Relaxed surfaces of ScIr2O6 (P-31m)

Miller indices refer to the conventional cell with roughly a = 5.1 Å, c = 4.7 Å. A slab's termination, or an adsorbate's site, needn't be the most stable one. Unless it was free, the lattice is the bulk crystal's, which may come from another functional.

A (0001) slab (12 Ir, 36 O and 6 Sc atoms, net moment 4 μB), relaxed in RPBE with the first 27 atoms held:
54
Lattice="0 8.8292 0 -7.6463 4.4146 0 0 0 23.1282" pbc="T T F"
O -1.582 2.741 6.243
O -4.482 4.415 6.243
O -6.68 6.089 6.243
O -1.582 6.089 6.243
O -4.131 7.155 6.243
O -7.03 8.829 6.243
O -1.933 8.829 6.243
O -4.131 10.503 6.243
O -6.68 11.57 6.243
Ir -2.549 1.472 7.29
Ir -5.098 2.943 7.29
Ir 0 2.943 7.29
Ir -5.098 5.886 7.29
Ir 0 5.886 7.29
Ir -2.549 7.358 7.29
O -0.877 1.52 8.427
O -3.426 2.895 8.427
O -5.891 4.415 8.427
O -0.794 4.415 8.427
O -3.426 5.934 8.427
O -5.975 7.309 8.427
O -0.877 7.309 8.427
O -3.343 8.829 8.427
O -5.975 10.349 8.427
Sc 0 0 9.678
Sc -2.549 4.415 9.678
Sc -5.098 8.829 9.678
O -6.806 5.869 10.926
O -1.76 5.781 11.078
O -4.299 10.212 11.116
O -1.648 3.037 11.213
O -4.192 4.506 11.213
O -4.28 7.488 11.217
O -6.668 8.866 11.217
O -1.696 8.888 11.209
O -6.747 11.805 11.209
Ir -0.035 5.91 12.232
Ir -5.24 5.965 12.222
Ir -7.507 7.274 12.222
Ir -2.511 7.339 12.232
Ir -2.591 1.504 12.254
Ir -5.048 2.923 12.254
Sc -2.543 4.424 12.748
Sc -5.055 8.902 12.78
O -0.906 1.538 13.365
O -0.624 4.302 13.369
O -5.861 4.399 13.365
O -3.608 6.025 13.369
O -0.965 7.158 13.54
O -3.157 8.793 13.467
O -6.099 10.492 13.468
O -3.464 2.829 13.592
O -6.022 7.228 13.593
Sc -0.031 8.775 14.035

A (0001) slab with O2H added as an adsorbate (1 H, 12 Ir, 38 O and 6 Sc atoms, net moment 6.8 μB), relaxed in RPBE with the first 27 atoms held:
57
Lattice="0 8.8292 0 -7.6463 4.4146 0 0 0 23.1282" pbc="T T F"
O -1.582 2.741 6.243
O -4.482 4.415 6.243
O -6.68 6.089 6.243
O -1.582 6.089 6.243
O -4.131 7.155 6.243
O -7.03 8.829 6.243
O -1.933 8.829 6.243
O -4.131 10.503 6.243
O -6.68 11.57 6.243
Ir -2.549 1.472 7.29
Ir -5.098 2.943 7.29
Ir 0 2.943 7.29
Ir -5.098 5.886 7.29
Ir 0 5.886 7.29
Ir -2.549 7.358 7.29
O -0.877 1.52 8.427
O -3.426 2.895 8.427
O -5.891 4.415 8.427
O -0.794 4.415 8.427
O -3.426 5.934 8.427
O -5.975 7.309 8.427
O -0.877 7.309 8.427
O -3.343 8.829 8.427
O -5.975 10.349 8.427
Sc 0 0 9.678
Sc -2.549 4.415 9.678
Sc -5.098 8.829 9.678
O -1.727 2.988 10.944
O -4.317 7.476 11.125
O -6.861 11.882 11.1
O -6.821 5.735 11.214
O -6.701 8.74 11.238
O -1.558 8.774 11.215
O -4.22 10.173 11.239
O -4.132 4.329 11.33
O -1.684 5.742 11.329
Ir -2.425 1.549 12.229
Ir -0.13 2.873 12.228
Ir -5.071 5.916 12.284
Ir -2.59 7.349 12.285
Ir -7.531 10.333 12.29
Ir -5.185 11.687 12.29
Sc -5.066 8.774 12.782
Sc -7.639 13.23 12.8
Sc -2.617 4.531 13.099
O -3.547 2.765 13.383
O -0.623 4.453 13.382
O -6.179 7.201 13.39
O -3.147 8.951 13.391
O -5.735 4.433 13.461
O -0.973 7.183 13.461
O -0.944 1.635 13.597
O -6.005 10.399 13.629
O -3.587 6.208 13.651
H -3.507 6.021 15.405
O -2.561 4.426 15.463
O -3.166 5.419 16.137

A (0001) slab (12 Ir, 36 O and 6 Sc atoms, net moment 5.8 μB), relaxed in RPBE with the first 27 atoms held:
54
Lattice="0 8.8292 0 -7.6463 4.4146 0 0 0 23.1282" pbc="T T F"
O -1.582 2.741 6.243
O -4.482 4.415 6.243
O -6.68 6.089 6.243
O -1.582 6.089 6.243
O -4.131 7.155 6.243
O -7.03 8.829 6.243
O -1.933 8.829 6.243
O -4.131 10.503 6.243
O -6.68 11.57 6.243
Ir -2.549 1.472 7.29
Ir -5.098 2.943 7.29
Ir 0 2.943 7.29
Ir -5.098 5.886 7.29
Ir 0 5.886 7.29
Ir -2.549 7.358 7.29
O -0.877 1.52 8.427
O -3.426 2.895 8.427
O -5.891 4.415 8.427
O -0.794 4.415 8.427
O -3.426 5.934 8.427
O -5.975 7.309 8.427
O -0.877 7.309 8.427
O -3.343 8.829 8.427
O -5.975 10.349 8.427
Sc 0 0 9.678
Sc -2.549 4.415 9.678
Sc -5.098 8.829 9.678
O -1.774 3.071 11.083
O -4.315 7.474 11.122
O -6.858 11.878 11.094
O -4.161 4.331 11.276
O -6.815 5.754 11.252
O -1.672 5.767 11.274
O -6.69 8.742 11.272
O -1.577 8.779 11.253
O -4.227 10.164 11.27
Ir -2.446 1.534 12.289
Ir -0.107 2.883 12.288
Ir -5.036 5.915 12.298
Ir -2.605 7.316 12.298
Ir -7.531 10.344 12.299
Ir -5.193 11.692 12.298
Sc -0.019 0.031 12.824
Sc -2.581 4.469 12.831
Sc -5.067 8.773 12.808
O -3.563 2.795 13.418
O -5.747 4.444 13.44
O -0.64 4.481 13.416
O -6.143 7.182 13.43
O -0.978 7.199 13.443
O -3.151 8.908 13.428
O -3.511 6.078 13.642
O -6.012 10.41 13.637
O -0.958 1.655 13.659

A (0001) slab with OH added as an adsorbate (1 H, 12 Ir, 37 O and 6 Sc atoms, net moment 0.8 μB), relaxed in RPBE with the first 27 atoms held:
56
Lattice="0 8.8292 0 -7.6463 4.4146 0 0 0 23.1282" pbc="T T F"
O -0.944 1.635 7.338
O -3.493 2.779 7.338
O -5.758 4.415 7.338
O -0.661 4.415 7.338
O -3.493 6.05 7.338
O -6.042 7.194 7.338
O -0.944 7.194 7.338
O -3.209 8.829 7.338
O -6.042 10.464 7.338
Sc 0 0 7.928
Sc -2.549 4.415 7.928
Sc -5.098 8.829 7.928
Ir -2.549 1.472 8.575
Ir -5.098 2.943 8.575
Ir 0 2.943 8.575
Ir -5.098 5.886 8.575
Ir 0 5.886 8.575
Ir -2.549 7.358 8.575
O -1.673 2.898 9.686
O -4.3 4.415 9.686
O -6.771 5.931 9.686
O -1.673 5.931 9.686
O -4.222 7.313 9.686
O -6.849 8.829 9.686
O -1.751 8.829 9.686
O -4.222 10.346 9.686
O -6.771 11.727 9.686
Sc -0.062 8.829 11.216
Sc -2.434 4.415 11.253
Sc -5.114 8.828 11.289
O -5.93 4.414 12.224
O -0.871 1.516 12.348
O -5.921 7.233 12.348
O -0.871 7.315 12.348
O -3.369 8.829 12.348
O -5.921 10.425 12.347
O -3.36 2.983 12.364
O -0.682 4.414 12.354
O -3.36 5.843 12.365
Ir -2.565 1.502 13.491
Ir -5.095 3.06 13.481
Ir -5.095 5.766 13.481
Ir -7.611 7.32 13.526
Ir -2.565 7.327 13.49
Ir -7.611 10.339 13.525
O -6.694 5.981 14.54
O -4.194 7.11 14.483
O -6.958 8.83 14.506
O -1.996 8.829 14.514
O -4.196 10.545 14.483
O -6.694 11.678 14.542
O -1.573 2.74 14.554
O -1.573 6.089 14.554
O -4.248 4.413 14.774
H -5.735 4.393 16.031
O -4.756 4.412 16.142

A (0001) slab (16 Ir, 48 O and 8 Sc atoms), relaxed in r2SCAN with the first 38 atoms held:
72
Lattice="5.0801 0 0 0 8.799 0 0 0 33.1469" pbc="T T F"
Sc 0 0 12.012
Sc 2.54 4.399 12.012
O 3.329 0 13.217
O 0.876 1.517 13.217
O 3.416 2.883 13.217
O 0.789 4.399 13.217
O 3.416 5.916 13.217
O 0.876 7.282 13.217
Ir 2.54 1.466 14.293
Ir 0 2.933 14.293
Ir 0 5.866 14.293
Ir 2.54 7.332 14.293
O 1.751 0 15.368
O 4.204 1.517 15.368
O 1.664 2.883 15.368
O 4.291 4.399 15.368
O 1.664 5.916 15.368
O 4.204 7.282 15.368
Sc 0 0 16.573
Sc 2.54 4.399 16.573
O 3.329 0 17.779
O 0.876 1.517 17.779
O 3.416 2.883 17.779
O 0.789 4.399 17.779
O 3.416 5.916 17.779
O 0.876 7.282 17.779
Ir 2.54 1.466 18.854
Ir 0 2.933 18.854
Ir 0 5.866 18.854
Ir 2.54 7.332 18.854
O 1.751 0 19.93
O 4.204 1.517 19.93
O 1.664 2.883 19.93
O 4.291 4.399 19.93
O 1.664 5.916 19.93
O 4.204 7.282 19.93
Sc 0 0 21.135
Sc 2.54 4.399 21.135
O 3.176 0 8.446
O 0.777 4.399 8.406
O 0.91 1.772 8.51
O 0.91 7.027 8.51
O 3.484 2.865 8.604
O 3.484 5.934 8.604
Sc 0.026 0 8.946
Ir 2.568 1.567 9.59
Ir 0.045 3.14 9.627
Ir 0.045 5.659 9.627
Ir 2.568 7.232 9.59
O 1.621 0 10.524
O 4.388 1.439 10.535
O 4.388 7.36 10.535
O 1.727 2.953 10.726
O 1.727 5.846 10.726
O 4.299 4.399 10.933
O 3.321 0 22.214
O 0.813 1.446 22.421
O 0.813 7.353 22.421
O 3.233 2.961 22.611
O 0.919 4.399 22.623
O 3.233 5.838 22.611
Ir 2.495 1.26 23.52
Ir 2.495 7.539 23.52
Ir 5.052 2.833 23.557
Ir 5.052 5.966 23.557
Sc 2.514 4.399 24.201
O 4.136 1.534 24.543
O 4.136 7.265 24.543
O 1.63 2.627 24.637
O 1.63 6.172 24.637
O 1.763 0 24.741
O 4.444 4.399 24.701

A (20-23) slab (20 Ir, 60 O and 10 Sc atoms, net moment 0.6 μB), relaxed in r2SCAN with the first 39 atoms held:
90
Lattice="5.0801 0 0 2.5401 16.0449 0 0 0 28.7039" pbc="T T F"
O 4.204 13.087 11.721
Sc 5.08 15.02 11.85
O 3.416 0.908 11.979
Ir 2.54 2.684 12.059
O 1.751 4.502 12.11
O 3.416 8.245 12.453
O 6.745 11.963 12.498
O 3.329 15.705 12.842
Ir 5.08 1.478 12.893
O 4.204 3.255 12.972
Sc 5.08 5.188 13.101
O 5.956 7.121 13.23
Ir 5.08 8.897 13.31
O 4.291 10.715 13.361
O 1.664 2.131 13.749
O 5.956 14.457 13.704
O 3.329 5.873 14.093
Ir 2.54 7.691 14.143
O 1.664 9.468 14.223
Sc 2.54 11.401 14.352
O 3.416 13.334 14.481
O 4.291 0.883 14.611
Ir 2.54 15.11 14.56
O 0.876 4.626 14.955
O 4.204 8.344 15
O 5.869 12.086 15.343
Ir 5.08 13.904 15.394
O 4.204 15.681 15.474
Sc 2.54 1.569 15.603
O 3.416 3.502 15.732
Ir 2.54 5.278 15.811
O 1.751 7.096 15.862
O 3.416 10.838 16.206
O 6.745 14.557 16.251
O 0.789 2.254 16.594
Ir 5.08 4.072 16.645
O 4.204 5.849 16.725
Sc 5.08 7.782 16.854
O 5.956 9.715 16.983
O 3.473 15.624 7.478
O 5.893 14.799 7.941
Ir 2.286 0.542 8.318
O 1.764 2.246 8.251
O 3.411 5.558 8.74
O 3.1 13.152 8.987
Ir 2.446 15.088 8.989
O 4.14 0.857 9.054
Sc 5.081 13.45 9.172
O 0.798 4.678 9.395
Sc 5.124 2.688 9.504
O 4.188 8.106 9.526
Ir 4.939 6.436 9.568
O 5.922 11.729 9.855
O 4.299 15.36 9.851
O 3.324 3.316 10.335
Ir 2.478 5.136 10.354
O 1.632 6.929 10.357
O 6.544 14.239 10.598
Sc 2.619 8.795 10.742
O 3.419 10.722 10.721
Ir 2.474 12.474 10.787
O 0.881 2.013 11.158
O 4.194 5.757 11.19
O 5.875 9.444 11.556
Ir 5.097 11.278 11.645
Ir 5.072 11.497 17.06
O 4.297 13.334 17.135
O 3.413 0.976 17.506
O 1.669 4.707 17.518
O 3.375 8.405 17.894
Ir 2.56 10.226 17.93
O 6.721 12.009 18.028
Sc 2.453 13.961 17.957
Ir 5.131 1.59 18.342
O 4.309 3.409 18.349
O 3.43 15.835 18.339
O 4.153 10.994 18.648
O 6.011 7.119 18.779
Ir 2.665 0.29 19.124
O 5.969 14.669 19.147
Sc 2.482 4.042 19.202
O 1.722 2.04 19.318
O 2.04 9.549 19.612
O 3.383 5.822 19.656
Ir 2.627 7.74 19.653
O 4.189 1.175 19.952
O 0.762 4.621 20.314
Ir 5.223 6.322 20.346
O 4.19 7.907 20.642
O 1.582 7.223 21.167

A (10-11) slab (16 Ir, 48 O and 8 Sc atoms), relaxed in r2SCAN with the first 32 atoms held:
72
Lattice="5.0801 0 0 0 12.6752 0 0 0 26.8769" pbc="T T F"
O 1.751 5.699 11.018
O 4.291 12.037 11.018
Ir 2.54 3.907 11.327
Ir 0 10.245 11.327
O 3.416 2.15 11.6
O 0.876 8.487 11.6
Sc 2.54 0.229 11.855
Sc 0 6.567 11.855
O 4.204 4.647 12.11
O 1.664 10.984 12.11
Ir 0 2.889 12.383
Ir 2.54 9.227 12.383
O 0.789 1.097 12.692
O 3.329 7.434 12.692
O 1.664 3.698 13.093
O 4.204 10.036 13.093
O 3.416 0.044 13.783
O 0.876 6.382 13.783
O 4.291 2.645 14.185
O 1.751 8.983 14.185
Ir 0 0.853 14.494
Ir 2.54 7.191 14.494
O 3.416 5.433 14.767
O 0.876 11.771 14.767
Sc 2.54 3.513 15.022
Sc 0 9.85 15.022
O 1.664 1.593 15.277
O 4.204 7.93 15.277
Ir 0 6.173 15.55
Ir 2.54 12.51 15.55
O 0.789 4.38 15.858
O 3.329 10.718 15.858
O 3.419 6.061 7.509
O 0.879 12.398 7.509
O 1.646 2.377 7.813
O 4.186 8.714 7.813
Ir 2.409 0.742 8.156
Ir 4.95 7.079 8.156
O 0.804 5.296 8.319
O 3.344 11.633 8.319
O 4.186 1.394 8.821
Sc 0.062 3.337 8.818
O 1.646 7.732 8.821
Sc 2.602 9.674 8.818
Ir 2.481 5.951 9.17
Ir 5.021 12.289 9.17
O 3.303 4.145 9.495
O 0.763 10.483 9.495
O 1.656 0.381 9.87
O 4.196 6.719 9.87
O 0.877 3.081 10.589
O 3.417 9.419 10.589
O 4.203 0.661 16.288
O 1.663 6.998 16.288
O 3.424 3.361 17.007
O 0.884 9.699 17.007
O 4.317 5.935 17.382
O 1.777 12.272 17.382
Ir 0.059 4.128 17.707
Ir 2.599 10.466 17.707
Sc 5.018 0.406 18.059
O 0.894 2.348 18.056
Sc 2.478 6.743 18.059
O 3.434 8.686 18.056
O 1.736 4.784 18.557
O 4.276 11.121 18.557
Ir 2.671 3.001 18.721
Ir 0.131 9.338 18.721
O 3.434 1.366 19.064
O 0.894 7.703 19.064
O 4.202 4.019 19.368
O 1.661 10.356 19.368

A (11-20) slab (20 Ir, 60 O and 10 Sc atoms), relaxed in r2SCAN with the first 30 atoms held:
90
Lattice="8.799 0 0 0 9.1234 0 0 0 26.8115" pbc="T T F"
O 0 1.205 11.654
O 2.883 1.205 11.741
O 5.916 1.205 11.741
O 0 5.767 11.654
O 2.883 5.767 11.741
O 5.916 5.767 11.741
O 1.517 3.356 12.53
O 7.282 3.356 12.53
O 1.517 7.918 12.53
O 7.282 7.918 12.53
O 4.399 3.356 12.617
O 4.399 7.918 12.617
Sc 0 0 13.406
Ir 2.933 2.281 13.406
Ir 5.866 2.281 13.406
Sc 0 4.562 13.406
Ir 2.933 6.843 13.406
Ir 5.866 6.843 13.406
O 4.399 1.205 14.195
O 4.399 5.767 14.195
O 1.517 1.205 14.281
O 7.282 1.205 14.281
O 1.517 5.767 14.281
O 7.282 5.767 14.281
O 2.883 3.356 15.07
O 5.916 3.356 15.07
O 2.883 7.918 15.07
O 5.916 7.918 15.07
O 0 3.356 15.157
O 0 7.918 15.157
O 4.399 3.041 7.323
O 4.399 7.602 7.323
O 1.562 3.528 7.471
O 7.237 3.528 7.471
O 1.562 8.09 7.471
O 7.237 8.09 7.471
Ir 2.867 2.465 8.242
Ir 5.932 2.465 8.242
Ir 2.867 7.027 8.242
Ir 5.932 7.027 8.242
Sc 0 4.485 8.456
Sc 0 9.047 8.456
O 4.399 1.3 8.972
O 4.399 5.861 8.972
O 1.502 1.316 9.14
O 7.297 1.316 9.14
O 1.502 5.877 9.14
O 7.297 5.877 9.14
O 2.875 3.331 9.982
O 5.924 3.331 9.982
O 2.875 7.893 9.982
O 5.924 7.893 9.982
O 0 3.408 10.105
O 0 7.97 10.105
Sc 4.399 0.106 10.803
Sc 4.399 4.668 10.803
Ir 1.458 2.28 10.881
Ir 7.341 2.28 10.881
Ir 1.458 6.842 10.881
Ir 7.341 6.842 10.881
Ir 1.458 2.282 15.93
Ir 7.341 2.282 15.93
Ir 1.458 6.843 15.93
Ir 7.341 6.843 15.93
Sc 4.399 4.456 16.008
Sc 4.399 9.017 16.008
O 0 1.153 16.706
O 0 5.715 16.706
O 2.875 1.231 16.83
O 5.924 1.231 16.83
O 2.875 5.792 16.83
O 5.924 5.792 16.83
O 1.502 3.246 17.672
O 7.297 3.246 17.672
O 1.502 7.808 17.672
O 7.297 7.808 17.672
O 4.399 3.262 17.84
O 4.399 7.824 17.839
Sc 0 0.076 18.356
Sc 0 4.638 18.356
Ir 2.867 2.097 18.569
Ir 5.932 2.097 18.569
Ir 2.867 6.658 18.569
Ir 5.932 6.658 18.569
O 1.562 1.034 19.341
O 7.237 1.034 19.341
O 1.562 5.595 19.341
O 7.237 5.595 19.341
O 4.399 1.521 19.489
O 4.399 6.083 19.489

A (0001) slab (8 Ir, 24 O and 4 Sc atoms, net moment 0.3 μB), relaxed in r2SCAN with the first 18 atoms held:
36
Lattice="5.0801 0 0 -2.5401 4.3995 0 0 0 31.9416" pbc="T T F"
O 3.329 0 12.012
O 0.876 1.517 12.012
O -1.664 2.883 12.012
Ir 2.54 1.466 13.087
Ir 0 2.933 13.087
O 1.751 0 14.163
O -0.876 1.517 14.163
O 1.664 2.883 14.163
Sc 0 0 15.368
O 3.329 0 16.573
O 0.876 1.517 16.573
O -1.664 2.883 16.573
Ir 2.54 1.466 17.649
Ir 0 2.933 17.649
O 1.751 0 18.725
O -0.876 1.517 18.725
O 1.664 2.883 18.725
Sc 0 0 19.93
O 3.127 0 7.479
O 0.977 1.692 7.479
O -1.563 2.708 7.479
Ir 2.54 1.466 8.501
Ir 0 2.933 8.501
O 1.756 0 9.603
O -0.878 1.521 9.603
O 1.662 2.879 9.603
Sc 0 0 10.778
O 3.517 0 21.399
O 0.782 1.354 21.399
O -1.758 3.046 21.399
Ir 2.54 1.466 22.442
Ir 0 2.933 22.442
Sc 0 0 22.982
O 1.907 0 23.614
O -0.954 1.652 23.614
O 1.586 2.748 23.614

A (4-2-21) slab (20 Ir, 60 O and 10 Sc atoms, net moment 2.4 μB), relaxed in r2SCAN with the first 35 atoms held:
90
Lattice="8.799 0 0 -4.3995 9.4704 0 0 0 28.0919" pbc="T T F"
O 4.399 7.13 12.077
O -1.517 7.153 12.161
O 1.517 7.153 12.161
Ir 2.933 3.56 12.253
Ir 5.866 3.56 12.253
O -2.883 9.437 12.344
O 2.883 9.437 12.344
O 0 9.46 12.428
Sc 0 1.363 12.864
O 4.399 2.735 13.301
O 1.517 2.758 13.385
O 7.282 2.758 13.385
Ir -1.466 8.636 13.476
Ir 1.466 8.636 13.476
O 2.883 5.042 13.567
O 5.916 5.042 13.567
O 0 5.066 13.651
Sc 4.399 6.438 14.088
O 0 7.811 14.524
O -2.883 7.834 14.608
O 2.883 7.834 14.608
Ir -1.466 4.241 14.699
Ir 1.466 4.241 14.699
O 2.883 0.648 14.791
O 5.916 0.648 14.791
O 0 0.671 14.875
Sc 4.399 2.044 15.311
O 0 3.416 15.748
O 2.883 3.44 15.832
O 5.916 3.44 15.832
Ir -2.933 9.317 15.923
Ir 2.933 9.317 15.923
O -1.517 5.724 16.014
O 1.517 5.724 16.014
O 4.399 5.747 16.098
O 0 7.754 7.415
O -2.847 8.211 7.454
O 2.847 8.211 7.454
Sc 4.399 9.459 8.148
O 1.403 1.475 8.501
O 7.396 1.475 8.501
Ir -1.525 7.438 8.469
Ir 1.525 7.438 8.469
O 2.831 3.862 8.75
O 5.968 3.862 8.75
O 0 3.781 8.846
Sc 4.399 5.029 9.346
O 0 6.549 9.483
Ir 1.509 2.907 9.655
Ir 7.29 2.907 9.655
O -2.876 6.565 9.653
O 2.876 6.565 9.653
O -1.515 8.772 9.887
O 1.515 8.772 9.887
O 4.399 8.797 10.03
Sc 4.399 0.677 10.598
O 0 2.115 10.768
O 2.901 2.103 10.848
O 5.898 2.103 10.848
O -1.524 4.342 11.101
O 1.524 4.342 11.101
Ir -2.923 7.953 11.058
Ir 2.923 7.953 11.058
O 4.399 4.424 11.221
Sc 0 5.721 11.519
Sc 0 7.129 16.462
O 4.399 8.472 16.983
O -1.517 8.579 17.082
O 1.517 8.579 17.082
Ir 2.939 4.875 17.197
Ir 5.86 4.875 17.197
O 1.507 1.273 17.294
O 7.292 1.273 17.294
O 4.399 1.329 17.458
Sc 0 2.663 17.554
O 4.399 4.094 18.168
O -1.666 3.778 18.358
O 1.666 3.778 18.358
Ir 2.885 0.466 18.492
Ir 5.914 0.466 18.492
O -2.901 6.455 18.512
O 2.901 6.455 18.512
Sc 4.399 8.003 18.897
Ir -1.259 5.588 18.984
Ir 1.259 5.588 18.984
O 0 7.117 19.109
O -2.848 9.159 19.532
O 2.848 9.159 19.532
O 4.399 0.235 19.56
O 0 4.881 20.188

A (20-23) slab (20 Ir, 60 O and 10 Sc atoms, net moment 2.1 μB), relaxed in r2SCAN with the first 34 atoms held:
90
Lattice="5.0801 0 0 2.5401 16.0449 0 0 0 27.4531" pbc="T T F"
O 5.869 6.898 11.591
Ir 5.08 8.716 11.642
O 4.204 10.493 11.721
Sc 5.08 12.426 11.85
O 5.956 14.359 11.979
Ir 2.54 0.091 12.059
O 1.751 1.909 12.11
O 3.416 5.651 12.453
O 1.664 9.369 12.498
O 3.329 13.111 12.842
Ir 2.54 14.929 12.893
O 4.204 0.661 12.972
Sc 5.08 2.594 13.101
O 0.876 4.527 13.23
Ir 5.08 6.304 13.31
O 4.291 8.121 13.361
O 5.956 11.864 13.704
O 4.204 15.582 13.749
O 3.329 3.279 14.093
Ir 2.54 5.097 14.143
O 1.664 6.874 14.223
Sc 2.54 8.807 14.352
O 3.416 10.74 14.481
Ir 2.54 12.516 14.56
O 6.831 14.334 14.611
O 0.876 2.032 14.955
O 4.204 5.75 15
O 5.869 9.492 15.343
Ir 5.08 11.31 15.394
O 4.204 13.087 15.474
Sc 5.08 15.02 15.603
O 3.416 0.908 15.732
Ir 2.54 2.684 15.811
O 1.751 4.502 15.862
O 4.838 8.084 7.475
O 3.398 12.785 7.462
O 5.41 4.664 7.742
O 5.855 11.855 8.071
Ir 5.342 6.523 8.23
Ir 4.921 13.668 8.302
O 4.18 15.34 8.298
Sc 4.995 9.995 8.359
O 1.964 6.766 8.706
O 3.415 3.051 8.761
O 3.202 10.49 8.999
Ir 2.44 12.37 9.064
O 6.699 14.175 9.084
O 0.854 2.003 9.386
Ir 5.027 3.819 9.445
Sc 0.074 0.038 9.488
O 4.285 5.65 9.569
O 5.939 9.279 9.913
O 4.169 12.94 9.896
O 3.3 0.669 10.31
Ir 2.519 2.509 10.356
O 1.631 4.316 10.378
Sc 2.542 6.231 10.682
O 3.423 8.159 10.702
Ir 2.521 9.936 10.825
O 6.744 11.734 10.793
O 4.224 3.105 11.173
O 3.417 15.46 11.171
O 3.396 8.295 16.28
O 6.743 11.985 16.282
Ir 5.099 1.464 16.628
O 3.416 15.711 16.66
O 4.197 3.242 16.751
Sc 5.079 5.17 16.771
O 5.989 7.085 17.075
Ir 5.101 8.892 17.098
O 4.32 10.731 17.143
O 1.681 2.122 17.54
O 5.992 14.505 17.557
O 3.335 5.751 17.884
Ir 2.593 7.582 18.008
Sc 2.466 11.363 17.965
O 1.686 9.397 18.067
O 3.462 13.27 18.369
Ir 2.64 15.075 18.389
O 4.418 0.911 18.454
O 5.656 4.635 18.747
O 4.206 8.35 18.692
Sc 2.625 1.406 19.094
Ir 2.278 4.878 19.223
O 5.98 12.105 19.155
Ir 5.239 13.778 19.151
O 4.305 15.591 19.382
O 2.21 6.737 19.711
O 2.782 3.316 19.978
O 6.762 14.661 19.991

A (2-1-11) slab (20 Ir, 60 O and 10 Sc atoms), relaxed in r2SCAN with the first 50 atoms held:
90
Lattice="8.799 0 0 0 10.4424 0 0 0 28.421" pbc="T T F"
O 2.883 2.228 11.813
O 5.916 2.228 11.813
O 1.517 7.449 11.813
O 7.282 7.449 11.813
O 0 2.27 11.888
O 4.399 7.492 11.888
Sc 4.399 3.707 11.991
Sc 0 8.928 11.991
O 0 5.144 12.094
O 4.399 10.365 12.094
O 2.883 5.186 12.17
O 5.916 5.186 12.17
O 1.517 10.407 12.17
O 7.282 10.407 12.17
Ir 1.466 1.714 13.101
Ir 7.332 1.714 13.101
Ir 2.933 6.936 13.101
Ir 5.866 6.936 13.101
O 1.517 3.464 14.032
O 7.282 3.464 14.032
O 2.883 8.685 14.032
O 5.916 8.685 14.032
O 4.399 3.506 14.108
O 0 8.727 14.108
Sc 0 4.943 14.21
Sc 4.399 10.164 14.21
O 0 1.158 14.313
O 4.399 6.38 14.313
O 2.883 1.201 14.389
O 5.916 1.201 14.389
O 1.517 6.422 14.389
O 7.282 6.422 14.389
Ir 2.933 2.95 15.32
Ir 5.866 2.95 15.32
Ir 1.466 8.171 15.32
Ir 7.332 8.171 15.32
O 0 4.742 16.327
O 2.883 4.7 16.251
O 5.916 4.7 16.251
O 1.517 9.921 16.251
O 7.282 9.921 16.251
O 4.399 9.963 16.327
Sc 0 0.957 16.43
Sc 4.399 6.178 16.43
O 4.399 2.394 16.533
O 0 7.615 16.533
O 1.517 2.436 16.608
O 7.282 2.436 16.608
O 2.883 7.657 16.608
O 5.916 7.657 16.608
O 0 10.063 7.833
Ir 1.285 9.874 9.197
Ir 7.514 9.874 9.197
O 1.69 1.308 9.392
O 7.109 1.308 9.392
O 4.399 1.164 9.748
O 2.834 6.333 9.681
O 5.965 6.333 9.681
O 0 8.464 9.67
O 0 6.209 9.756
O 2.961 9.189 9.845
O 5.838 9.189 9.845
Sc 0 2.612 9.94
Sc 4.399 7.581 9.919
O 1.446 3.996 10.027
O 7.353 3.996 10.027
Ir 2.946 0.525 10.821
Ir 5.853 0.525 10.821
Ir 1.508 5.674 10.811
Ir 7.291 5.674 10.811
Ir 1.508 4.211 17.61
Ir 7.291 4.211 17.61
Ir 2.946 9.361 17.6
Ir 5.853 9.361 17.6
O 1.446 5.89 18.394
O 7.353 5.89 18.394
Sc 4.399 2.305 18.502
Sc 0 7.273 18.481
O 2.961 0.697 18.576
O 5.838 0.697 18.576
O 2.834 3.553 18.74
O 5.965 3.553 18.74
O 0 3.677 18.665
O 4.399 8.721 18.673
O 0 1.421 18.751
O 1.69 8.578 19.029
O 7.109 8.578 19.029
Ir 1.285 0.011 19.224
Ir 7.514 0.011 19.224
O 0 10.264 20.588
